Relaxed surfaces of Ta2Ni3Si (P63/mmc)

Miller indices refer to the conventional cell with roughly a = 4.9 Å, c = 7.7 Å. A slab's termination, or an adsorbate's site, needn't be the most stable one. Unless it was free, the lattice is the bulk crystal's, which may come from another functional.

A (0001) slab (12 Ni, 4 Si and 8 Ta atoms, net moment 9.7 μB), relaxed in r2SCAN with the first 8 atoms held:
24
Lattice="4.8322 0 0 -2.4161 4.1848 0 0 0 28.6991" pbc="T T F"
Ta 2.416 1.395 12.686
Si 0 0 13.161
Ta 0 2.79 13.635
Ni 1.222 0.706 15.064
Ni 3.61 0.706 15.064
Ni 2.416 2.773 15.064
Ta 0 2.79 16.493
Si 0 0 16.968
Ni 1.224 0.707 7.627
Ni 3.608 0.707 7.627
Ni 2.416 2.771 7.627
Ta 0 2.79 8.733
Si 0 0 9.44
Ta 2.416 1.395 9.83
Ni 0 1.421 11.252
Ni -1.186 3.474 11.252
Ni 1.186 3.474 11.252
Ta 2.416 1.395 17.478
Ni 0 1.401 18.896
Ni -1.203 3.484 18.896
Ni 1.203 3.484 18.896
Ta 2.416 1.395 20.312
Si 0 0 20.942
Ta 0 2.79 21.04

A (11-20) slab (30 Ni, 10 Si and 20 Ta atoms, net moment 21.2 μB), relaxed in r2SCAN:
60
Lattice="7.614 0 0 0 8.3695 0 0 0 26.9516" pbc="T T F"
Ni 1.904 3.9 7.574
Ni 5.711 4.469 7.574
Si 0 0 8.696
Si 3.807 0 8.696
Ni 1.904 1.439 8.653
Ni 5.711 6.931 8.653
Ta 4.187 2.774 8.755
Ta 7.234 2.774 8.755
Ta 0.38 5.595 8.755
Ta 3.427 5.595 8.755
Ni 5.711 0.759 9.756
Ni 1.904 7.61 9.756
Ni 1.904 3.502 9.851
Ni 5.711 4.867 9.851
Ta 0.467 1.391 11.071
Ta 3.34 1.391 11.071
Ni 5.711 2.762 11.054
Si 0 4.185 11.111
Si 3.807 4.185 11.111
Ni 1.904 5.607 11.054
Ta 4.274 6.978 11.071
Ta 7.147 6.978 11.071
Ni 5.711 0.692 12.223
Ni 1.904 7.678 12.223
Ni 1.904 3.481 12.285
Ni 5.711 4.889 12.285
Si 0 0 13.476
Si 3.807 0 13.476
Ni 1.904 1.414 13.476
Ta 4.282 2.782 13.476
Ta 7.139 2.782 13.476
Ta 0.475 5.588 13.476
Ta 3.332 5.588 13.476
Ni 5.711 6.956 13.476
Ni 5.711 0.692 14.729
Ni 1.904 3.481 14.667
Ni 5.711 4.889 14.667
Ni 1.904 7.678 14.729
Si 0 4.185 15.841
Si 3.807 4.185 15.841
Ta 0.467 1.391 15.88
Ta 3.34 1.391 15.88
Ni 5.711 2.762 15.898
Ni 1.904 5.607 15.898
Ta 4.274 6.978 15.88
Ta 7.147 6.978 15.88
Ni 1.904 3.502 17.101
Ni 5.711 4.867 17.101
Ni 5.711 0.759 17.196
Ni 1.904 7.61 17.196
Ta 4.187 2.774 18.197
Ta 7.234 2.774 18.197
Ta 0.38 5.595 18.197
Ta 3.427 5.595 18.197
Si 0 0 18.256
Si 3.807 0 18.256
Ni 1.904 1.439 18.298
Ni 5.711 6.931 18.298
Ni 1.904 3.9 19.378
Ni 5.711 4.469 19.378

A (11-22) slab (36 Ni, 12 Si and 24 Ta atoms, net moment 23.6 μB), relaxed in r2SCAN with the first 24 atoms held:
72
Lattice="8.3695 0 0 0 9.0179 0 0 0 26.374" pbc="T T F"
Ta 1.395 2.144 11.53
Ta 2.79 6.653 11.53
Ni 3.479 0.283 11.796
Ni 7.664 0.298 11.772
Si 4.185 2.545 11.784
Ni 0.706 4.792 11.796
Ni 4.891 4.807 11.772
Si 0 7.054 11.784
Ta 6.975 2.945 12.038
Ta 5.58 7.454 12.038
Ni 2.773 4.152 12.804
Ni 1.412 8.661 12.804
Ta 5.58 0.85 13.57
Ta 6.975 5.358 13.57
Si 0 1.25 13.824
Ni 0.706 3.512 13.812
Ni 4.891 3.497 13.836
Si 4.185 5.759 13.824
Ni 3.479 8.021 13.812
Ni 7.664 8.006 13.836
Ta 2.79 1.651 14.078
Ta 1.395 6.16 14.078
Ni 6.958 2.857 14.844
Ni 5.596 7.366 14.844
Ta 2.718 0.225 7.683
Si 8.302 0.662 7.744
Ni 3.617 2.929 7.741
Ta 1.467 4.734 7.683
Si 4.252 5.17 7.744
Ni 0.567 7.438 7.741
Ni 7.648 3.048 7.767
Ni 4.906 7.557 7.767
Ta 5.573 0.979 8.021
Ta 6.981 5.488 8.021
Ni 1.433 2.249 8.609
Ni 2.752 6.758 8.609
Ta 5.589 3.419 9.467
Ta 6.965 7.928 9.467
Ni 3.478 1.604 9.714
Ni 0.707 6.113 9.714
Ni 7.698 1.595 9.782
Si 0.006 3.832 9.798
Ni 4.856 6.104 9.782
Si 4.178 8.341 9.798
Ta 2.794 4.217 10.002
Ta 1.391 8.726 10.002
Ni 5.602 0.942 10.739
Ni 6.952 5.451 10.739
Ta 2.788 4.082 15.595
Ta 1.397 8.591 15.595
Ni 4.879 2.217 15.849
Si 8.355 4.471 15.815
Ni 7.676 6.726 15.849
Si 4.2 8.979 15.815
Ni 0.696 2.189 15.89
Ni 3.488 6.698 15.89
Ta 6.971 0.375 16.117
Ta 5.583 4.884 16.117
Ni 2.752 1.553 16.936
Ni 1.433 6.062 16.936
Ta 6.927 2.76 17.672
Ta 5.628 7.269 17.672
Ni 4.819 0.783 17.89
Ni 0.68 0.876 17.892
Si 4.165 3.111 17.902
Ta 1.399 3.546 17.923
Ni 7.736 5.292 17.89
Ni 3.505 5.385 17.892
Si 0.02 7.62 17.902
Ta 2.786 8.055 17.923
Ni 6.943 0.227 18.651
Ni 5.611 4.736 18.651

A (10-11) slab (18 Ni, 6 Si and 12 Ta atoms, net moment 12 μB), relaxed in r2SCAN with the first 12 atoms held:
36
Lattice="4.8322 0 0 2.4161 8.6883 0 0 0 25.2909" pbc="T T F"
Ta 4.832 0.233 11.117
Ni 1.194 2.649 11.659
Ni 3.639 2.649 11.659
Si 2.416 4.657 11.957
Ni 3.639 6.665 12.255
Ni 6.026 6.665 12.255
Ta 2.416 0.393 12.797
Ta 4.832 4.401 13.408
Ni 4.832 1.653 13.471
Si 2.416 7.993 13.791
Ni 2.416 5.645 14.111
Ta 2.416 2.897 14.173
Ta 2.416 2.363 7.729
Ni 3.676 4.611 8.081
Ni 5.988 4.611 8.081
Si 4.832 6.699 8.327
Ni 1.191 0.09 8.632
Ni 3.641 0.09 8.632
Ta 4.832 2.386 9.124
Ta 2.416 6.432 9.543
Ni 2.416 3.681 9.833
Si 2.416 1.312 10.195
Ta 4.832 4.935 10.526
Ni 4.832 7.664 10.456
Ta 4.832 6.969 14.765
Ni 1.229 0.618 15.357
Ni 3.604 0.618 15.357
Si 4.832 2.653 15.539
Ni 3.601 4.641 15.964
Ni 6.064 4.641 15.964
Ta 2.416 6.984 16.43
Ta 2.416 2.463 16.967
Ni 4.832 8.33 17.248
Si 4.832 6.041 17.313
Ta 4.832 0.879 17.617
Ni 4.832 3.384 17.683

A (10-12) slab (24 Ni, 8 Si and 16 Ta atoms, net moment 15.4 μB), relaxed in r2SCAN:
48
Lattice="4.8322 0 0 0 11.3147 0 0 0 25.9276" pbc="T T F"
Ta 0 2.718 7.826
Ni 1.202 0.332 7.935
Ni 3.63 0.332 7.935
Ta 2.416 9.119 8.342
Ni 0 5.465 8.362
Si 0 7.683 8.673
Si 2.416 2.04 8.806
Ni 0 9.962 9.093
Ta 2.416 6.249 9.292
Ni 1.203 3.867 9.653
Ni 3.629 3.867 9.653
Ta 0 1.272 10.075
Ta 2.416 10.943 10.298
Ni 1.218 8.43 10.598
Ni 3.614 8.43 10.598
Ta 0 5.975 10.951
Ni 2.416 2.281 11.125
Si 2.416 4.596 11.586
Si 0 10.218 11.553
Ni 2.416 6.92 11.989
Ta 0 3.267 12.126
Ni 1.227 0.728 12.506
Ni 3.605 0.728 12.506
Ta 2.416 9.52 12.823
Ta 0 7.879 13.105
Ni 1.189 5.357 13.422
Ni 3.643 5.357 13.422
Ta 2.416 2.818 13.802
Ni 0 10.48 13.938
Si 0 1.488 14.341
Si 2.416 7.181 14.375
Ni 0 3.804 14.802
Ta 2.416 0.11 14.977
Ni 1.198 8.97 15.33
Ni 3.634 8.97 15.33
Ta 0 6.457 15.63
Ta 2.416 4.812 15.853
Ni 1.213 2.218 16.274
Ni 3.619 2.218 16.274
Ta 0 11.15 16.636
Ni 2.416 7.438 16.835
Si 0 4.044 17.121
Si 2.416 9.717 17.255
Ni 2.416 0.619 17.565
Ta 0 8.28 17.586
Ni 1.214 5.752 17.992
Ni 3.619 5.752 17.992
Ta 2.416 3.367 18.101

A (10-10) slab (18 Ni, 6 Si and 12 Ta atoms, net moment 15.4 μB), relaxed in r2SCAN:
36
Lattice="4.8322 0 0 0 7.614 0 0 0 26.0926" pbc="T T F"
Ni 2.416 5.711 7.476
Ta 0 4.341 7.618
Ta 0 7.08 7.618
Ni 1.163 1.904 8.188
Ni 3.669 1.904 8.188
Si 2.416 3.809 8.841
Si 2.416 7.612 8.841
Ni 1.198 5.711 9.584
Ni 3.634 5.711 9.584
Ta 0 0.466 10.239
Ta 0 3.341 10.239
Ni 2.416 1.904 10.263
Ni 0 5.711 11.639
Ta 2.416 4.274 11.658
Ta 2.416 7.147 11.658
Ni 1.223 1.904 12.338
Ni 3.609 1.904 12.338
Si 0 0 13.046
Si 0 3.807 13.046
Ni 1.223 5.711 13.754
Ni 3.609 5.711 13.754
Ta 2.416 0.467 14.434
Ta 2.416 3.34 14.434
Ni 0 1.904 14.454
Ni 2.416 5.711 15.83
Ta 0 4.273 15.854
Ta 0 7.148 15.854
Ni 1.198 1.904 16.508
Ni 3.634 1.904 16.508
Si 2.416 0.002 17.251
Si 2.416 3.805 17.251
Ni 1.163 5.711 17.905
Ni 3.669 5.711 17.905
Ta 0 0.534 18.475
Ta 0 3.273 18.475
Ni 2.416 1.904 18.616

A (10-13) slab (30 Ni, 10 Si and 20 Ta atoms, net moment 22.9 μB), relaxed in r2SCAN with the first 19 atoms held:
60
Lattice="4.8322 0 0 2.4161 14.6828 0 0 0 25.561" pbc="T T F"
Ni 3.61 12.695 10.882
Ni 6.055 12.695 10.882
Ta 2.416 0.535 11.023
Ni 4.832 4.168 11.601
Si 2.416 7.527 11.79
Ni 4.832 10.885 11.98
Ta 2.416 14.518 12.558
Ni 1.222 2.358 12.699
Ni 3.61 2.358 12.699
Ta 2.416 4.895 12.831
Ta 4.832 6.58 12.919
Si 4.832 13.079 12.875
Ni 3.639 9.117 13.052
Ni 6.026 9.117 13.052
Ta 2.416 11.64 13.193
Ni 2.416 0.59 13.771
Si 4.832 3.948 13.96
Ni 2.416 7.307 14.15
Ta 4.832 10.94 14.728
Si 2.416 14.489 7.606
Ni 2.416 3.439 7.867
Ta 4.832 6.983 8.415
Si 2.416 5.575 8.476
Ni 3.622 9.563 8.532
Ni 6.043 9.563 8.532
Ta 2.416 12.077 8.589
Ta 4.832 13.852 8.576
Ni 1.209 1.576 8.727
Ni 3.623 1.576 8.727
Ta 4.832 4.077 8.831
Ni 2.416 7.71 9.348
Si 4.832 11.247 9.491
Ni 2.416 14.489 9.917
Ta 2.416 3.404 10.368
Ni 1.197 5.933 10.526
Ni 3.635 5.933 10.526
Si 4.832 1.989 10.72
Ta 4.832 8.47 10.672
Ta 2.416 10.165 10.754
Ni 3.599 13.432 14.848
Ni 6.065 13.432 14.848
Ta 4.832 1.307 14.985
Si 2.416 9.51 15.009
Ta 2.416 2.988 15.072
Ni 1.219 5.542 15.22
Ni 3.613 5.542 15.22
Ta 4.832 8.048 15.393
Ni 2.416 11.722 16.122
Si 2.416 0.255 16.196
Ni 4.832 3.749 16.392
Ta 2.416 7.387 16.949
Ni 3.63 9.842 16.966
Ni 6.034 9.842 16.966
Ta 4.832 12.3 17.022
Ta 2.416 14.128 17.076
Ni 1.207 1.894 17.23
Ni 3.626 1.894 17.23
Ta 2.416 4.488 17.311
Si 4.832 5.877 17.273
Ni 4.832 8.011 17.883

A (20-21) slab (36 Ni, 12 Si and 24 Ta atoms, net moment 28.5 μB), relaxed in r2SCAN with the first 26 atoms held:
72
Lattice="4.8322 0 0 2.4161 15.7926 0 0 0 26.5435" pbc="T T F"
Ta 4.832 6.145 11.023
Si 2.416 2.562 11.485
Ta 2.416 14.772 11.947
Ni 2.416 0.353 12.342
Ni 3.639 8.255 12.318
Ni 6.026 8.255 12.318
Ta 4.832 10.731 12.283
Si 2.416 6.233 12.494
Ni 2.416 12.113 12.646
Ta 4.832 1.735 12.704
Ni 1.194 4.21 12.67
Ni 3.639 4.21 12.67
Ta 4.832 13.487 13.041
Si 2.416 9.904 13.503
Ta 4.832 6.321 13.965
Ta 2.416 2.28 14.301
Ni 3.639 15.597 14.335
Ni 6.026 15.597 14.335
Ni 2.416 7.694 14.359
Si 2.416 13.575 14.512
Ni 4.832 3.663 14.664
Ta 4.832 9.077 14.722
Ni 3.639 11.552 14.688
Ni 6.026 11.552 14.688
Ta 2.416 5.036 15.058
Si 4.832 1.453 15.52
Si 4.832 3.559 7.656
Ta 2.416 0.064 8.129
Ni 4.832 1.371 8.208
Ni 3.585 9.382 8.397
Ni 6.08 9.382 8.397
Ta 2.416 11.788 8.401
Si 4.832 7.341 8.54
Ni 4.832 13.325 8.58
Ta 2.416 2.905 8.672
Ni 1.191 5.286 8.67
Ni 3.641 5.286 8.67
Ta 2.416 14.561 9.073
Si 4.832 11.038 9.446
Ta 2.416 7.392 9.75
Ni 1.194 0.916 10.275
Ni 3.639 0.916 10.275
Ta 4.832 3.331 10.306
Ni 4.832 8.823 10.371
Si 4.832 14.656 10.536
Ni 2.416 4.772 10.627
Ni 3.608 12.65 10.637
Ni 6.057 12.65 10.637
Ta 2.416 10.163 10.686
Ta 4.832 13.633 15.969
Ta 2.416 9.667 16.323
Ni 1.226 7.155 16.376
Ni 3.606 7.155 16.376
Ni 2.416 15.036 16.373
Si 4.832 5.143 16.481
Ni 4.832 10.99 16.639
Ni 1.226 3.089 16.713
Ni 3.607 3.089 16.713
Ta 2.416 0.663 16.769
Ta 2.416 12.467 17.296
Si 4.832 8.768 17.575
Ta 2.416 5.188 17.939
Ta 4.832 1.176 18.24
Ni 3.668 14.567 18.301
Ni 5.996 14.567 18.301
Ni 4.832 6.47 18.427
Si 4.832 12.484 18.496
Ta 2.416 8.018 18.583
Ni 3.584 10.436 18.608
Ni 6.081 10.436 18.608
Ni 2.416 2.577 18.762
Ta 4.832 3.916 18.894

A (11-21) slab (30 Ni, 10 Si and 20 Ta atoms, net moment 20.2 μB), relaxed in r2SCAN with the first 21 atoms held:
60
Lattice="8.3695 0 0 4.1848 7.9882 0 0 0 26.4009" pbc="T T F"
Ta 5.58 5.344 11.337
Si 8.37 5.796 11.48
Ta 11.159 6.248 11.624
Ni 3.479 3.621 12.042
Ni 7.664 3.612 12.07
Ni 6.958 7.61 12.056
Ta 6.975 0.984 12.488
Si 4.185 1.436 12.632
Ta 1.395 1.889 12.775
Ni 5.596 3.251 13.207
Ni 4.891 7.249 13.194
Ni 9.075 7.241 13.221
Ta 9.764 4.613 13.639
Si 4.185 5.065 13.783
Ta 6.975 5.517 13.927
Ni 7.664 2.89 14.345
Ni 3.479 2.881 14.372
Ni 11.143 6.879 14.359
Ta 2.79 0.253 14.791
Si 8.37 0.706 14.934
Ta 5.58 1.158 15.078
Ni 8.065 4.979 7.561
Ni 2.762 1.203 7.697
Ta 6.938 2.478 8.129
Si 4.248 2.912 8.059
Ta 9.765 3.264 8.304
Ni 4.869 0.712 8.605
Ni 0.658 0.802 8.616
Ni 5.632 4.699 8.637
Ta 9.729 6.146 9.135
Si 4.216 6.524 9.207
Ta 6.899 6.933 9.233
Ni 6.949 0.309 9.694
Ni 3.43 4.39 9.651
Ni 7.684 4.358 9.751
Ta 2.799 1.669 10.207
Si 8.367 2.15 10.402
Ta 5.586 2.586 10.494
Ni 9.794 3.984 10.896
Ni 4.881 7.968 10.931
Ni 9.069 7.983 10.874
Ni 1.425 2.519 15.52
Ni 4.893 6.506 15.542
Ni 9.061 6.519 15.491
Ta 5.58 3.926 15.923
Si 8.352 4.355 16.009
Ta 2.787 4.823 16.225
Ni 3.452 2.071 16.726
Ni 7.684 2.162 16.665
Ni 6.938 6.187 16.793
Ta 11.13 7.597 17.092
Si 8.422 7.932 17.227
Ta 1.379 0.375 17.284
Ni 5.627 1.797 17.768
Ni 9.105 5.61 17.774
Ni 4.745 5.771 17.793
Ta 9.777 3.198 18.09
Si 4.17 3.601 18.296
Ta 6.884 4.009 18.289
Ni 8.051 1.547 18.858

A (11-23) slab (36 Ni, 12 Si and 24 Ta atoms, net moment 22.7 μB), relaxed in r2SCAN with the first 29 atoms held:
72
Lattice="8.3695 0 0 4.1848 10.5124 0 0 0 25.3892" pbc="T T F"
Ta 2.79 5.858 10.829
Ni 5.596 2.47 10.939
Ni 4.891 7.716 10.95
Ni 9.075 7.736 10.929
Ta 6.975 9.594 11.05
Si 4.185 9.938 11.377
Ta 9.764 10.282 11.704
Ni 3.479 1.627 11.825
Ni 7.664 1.647 11.804
Ni 6.958 6.893 11.814
Ta 1.395 3.505 11.925
Si 4.185 3.849 12.252
Ta 6.975 4.193 12.579
Ni 1.412 0.804 12.689
Ni 4.891 6.07 12.679
Ni 9.075 6.051 12.7
Ta 11.159 7.928 12.8
Si 8.37 8.272 13.127
Ta 5.58 8.616 13.454
Ni 2.773 5.228 13.564
Ni 7.664 10.494 13.554
Ni 11.849 10.474 13.575
Ta 5.58 1.839 13.675
Si 8.37 2.183 14.002
Ta 2.79 2.527 14.329
Ni 4.891 4.385 14.45
Ni 9.075 4.405 14.429
Ni 9.781 9.651 14.439
Ta 6.975 6.263 14.55
Ni 0.735 0.78 7.636
Ta 2.709 2.529 7.851
Si 8.235 2.833 7.909
Ta 5.613 3.111 8.356
Ni 3.569 5.016 8.378
Ni 7.629 5.147 8.421
Ni 6.95 10.326 8.455
Ta 9.812 6.822 8.652
Si 4.234 7.177 8.78
Ni 9.774 4.184 9.123
Ta 6.982 7.549 9.094
Ni 4.885 9.399 9.133
Ni 9.004 9.355 9.189
Ta 6.962 0.66 9.303
Si 4.263 1.108 9.57
Ta 1.356 1.413 9.972
Ni 11.134 8.577 10.001
Ni 3.453 3.347 10.088
Ni 7.674 3.305 10.112
Ta 5.577 5.188 10.151
Si 8.354 5.507 10.558
Si 4.156 6.611 14.822
Ta 9.763 6.949 15.201
Ni 7.651 8.769 15.297
Ni 11.852 8.815 15.265
Ta 1.368 0.194 15.395
Ni 6.938 3.533 15.383
Si 4.286 0.475 15.844
Ta 6.978 0.932 16.064
Ni 4.82 2.747 16.179
Ni 9.068 2.707 16.229
Ni 5.59 7.958 16.21
Ta 2.772 4.575 16.322
Si 8.348 4.892 16.615
Ta 5.573 5.31 16.724
Ni 2.77 1.796 16.906
Ni 3.538 7.023 17.019
Ni 7.666 7.106 17.046
Ta 9.804 8.935 17.09
Si 4.059 9.312 17.462
Ta 6.898 9.567 17.531
Ni 0.75 0.83 17.736
Ni 9.787 6.309 17.658

A (20-23) slab (42 Ni, 14 Si and 28 Ta atoms, net moment 25.3 μB), relaxed in r2SCAN with the first 31 atoms held:
84
Lattice="4.8322 0 0 2.4161 19.7359 0 0 0 26.2669" pbc="T T F"
Ni 4.832 6.446 11.397
Ni 3.639 16.33 11.378
Ni 6.026 16.33 11.378
Si 4.832 8.812 11.519
Ni 4.832 11.179 11.641
Ni 1.194 1.295 11.66
Ni 3.639 1.295 11.66
Ta 4.832 13.891 12.09
Si 2.416 3.213 12.326
Ta 2.416 7.559 12.293
Ta 4.832 18.603 12.359
Ta 2.416 12.271 12.562
Ni 1.194 5.131 12.992
Ni 3.639 5.131 12.992
Ni 2.416 14.983 13.012
Si 2.416 17.349 13.133
Ni 1.222 9.832 13.274
Ni 3.61 9.832 13.274
Ni 2.416 19.716 13.255
Ta 4.832 2.692 13.704
Si 4.832 11.75 13.941
Ta 4.832 16.096 13.908
Ta 4.832 7.404 13.973
Ta 2.416 1.072 14.177
Ni 2.416 3.784 14.626
Ni 3.61 13.668 14.607
Ni 6.055 13.668 14.607
Si 2.416 6.15 14.748
Ni 2.416 8.517 14.87
Ni 3.639 18.369 14.889
Ni 6.026 18.369 14.889
Ta 2.416 1.812 7.747
Ta 2.416 6.345 8.074
Ni 2.416 9.335 8.274
Ni 3.605 19.098 8.262
Ni 6.06 19.098 8.262
Ni 1.196 3.966 8.423
Ni 3.636 3.966 8.423
Si 2.416 11.571 8.36
Ni 2.416 14.069 8.539
Ta 2.416 16.623 8.926
Ta 4.832 1.46 9.113
Si 4.832 5.852 9.14
Ta 4.832 10.212 9.142
Ta 4.832 14.856 9.442
Ni 4.832 17.507 9.6
Ni 1.212 7.822 9.7
Ni 3.62 7.822 9.7
Si 2.416 0.235 9.99
Ni 2.416 2.652 10.029
Ni 3.653 12.506 10.022
Ni 6.011 12.506 10.022
Ta 2.416 5.314 10.488
Ta 2.416 10.037 10.744
Ta 2.416 18.702 10.708
Si 2.416 14.408 10.768
Ta 4.832 3.69 10.958
Ta 2.416 11.282 15.317
Si 4.832 0.538 15.53
Ta 4.832 4.925 15.518
Ta 2.416 15.974 15.581
Ta 4.832 9.646 15.77
Ni 1.235 2.467 16.234
Ni 3.597 2.467 16.234
Ni 4.832 12.306 16.243
Si 4.832 14.699 16.304
Ni 4.832 17.017 16.405
Ni 1.204 7.143 16.564
Ni 3.629 7.143 16.564
Ta 2.416 0.088 16.916
Ta 2.416 4.755 17.126
Si 2.416 9.11 17.128
Ta 2.416 13.496 17.171
Ta 2.416 18.101 17.468
Ni 4.832 0.964 17.759
Si 4.832 3.406 17.901
Ni 3.613 10.99 17.851
Ni 6.051 10.99 17.851
Ni 4.832 5.638 17.995
Ni 3.609 15.654 18.056
Ni 6.055 15.654 18.056
Ta 4.832 8.619 18.191
Ta 4.832 13.16 18.525
Si 4.832 17.711 18.561

A (21-30) slab (42 Ni, 14 Si and 28 Ta atoms, net moment 30.9 μB), relaxed in r2SCAN:
84
Lattice="7.614 0 0 0 12.7847 0 0 0 25.4446" pbc="T T F"
Ni 5.711 5.134 7.603
Ta 4.203 11.809 7.696
Ta 7.218 11.809 7.696
Ni 1.904 4.54 7.773
Ni 1.904 10.502 7.773
Si 3.816 9.109 8.037
Si 7.605 9.109 8.037
Ni 5.711 1.379 8.225
Ni 5.711 7.71 8.258
Ni 1.904 12.741 8.516
Ta 0.381 6.422 8.608
Ta 3.426 6.422 8.608
Ni 5.711 10.078 8.951
Ta 4.222 3.662 9.076
Ta 7.199 3.662 9.076
Ni 1.904 8.576 9.22
Ni 1.904 2.354 9.281
Si 0.014 0.947 9.548
Si 3.793 0.947 9.548
Ni 5.711 5.91 9.81
Ni 5.711 12.325 9.827
Ni 1.904 4.576 10.087
Ta 0.464 10.955 10.103
Ta 3.343 10.955 10.103
Ni 5.711 1.833 10.616
Ta 4.275 8.211 10.642
Ta 7.146 8.211 10.642
Ni 1.904 0.477 10.885
Ni 1.904 6.864 10.879
Si 3.809 5.475 11.182
Si 7.612 5.475 11.182
Ni 5.711 4.081 11.388
Ni 5.711 10.504 11.371
Ni 1.904 9.122 11.625
Ta 0.468 2.744 11.653
Ta 3.339 2.744 11.653
Ta 4.278 0.002 12.192
Ta 7.143 0.002 12.192
Ni 5.711 6.399 12.207
Ni 1.904 5.015 12.49
Ni 1.904 11.439 12.452
Si 0 10.045 12.722
Si 3.807 10.045 12.722
Ni 5.711 2.291 12.955
Ni 5.711 8.652 12.993
Ni 1.904 0.907 13.238
Ta 0.471 7.304 13.252
Ta 3.336 7.304 13.252
Ta 4.275 4.562 13.792
Ta 7.146 4.562 13.792
Ni 5.711 10.968 13.82
Ni 1.904 3.225 14.057
Ni 1.904 9.586 14.073
Si 0.002 1.83 14.262
Si 3.805 1.83 14.262
Ni 5.711 0.442 14.566
Ni 5.711 6.829 14.559
Ni 1.904 5.472 14.829
Ta 0.468 11.879 14.802
Ta 3.339 11.879 14.802
Ta 4.271 9.136 15.341
Ta 7.15 9.136 15.341
Ni 5.711 2.729 15.357
Ni 1.904 1.396 15.635
Ni 1.904 7.766 15.617
Si 3.821 6.358 15.896
Si 7.6 6.358 15.896
Ni 5.711 4.951 16.164
Ni 5.711 11.514 16.224
Ta 0.415 3.643 16.368
Ta 3.392 3.643 16.368
Ni 1.904 10.012 16.494
Ta 4.188 0.883 16.837
Ta 7.233 0.883 16.837
Ni 5.711 7.349 16.929
Ni 1.904 5.927 17.219
Ni 1.904 12.38 17.187
Si 0.009 10.981 17.407
Si 3.798 10.981 17.407
Ni 5.711 2.766 17.672
Ta 0.396 8.281 17.748
Ta 3.411 8.281 17.748
Ni 5.711 9.588 17.671
Ni 1.904 2.171 17.842
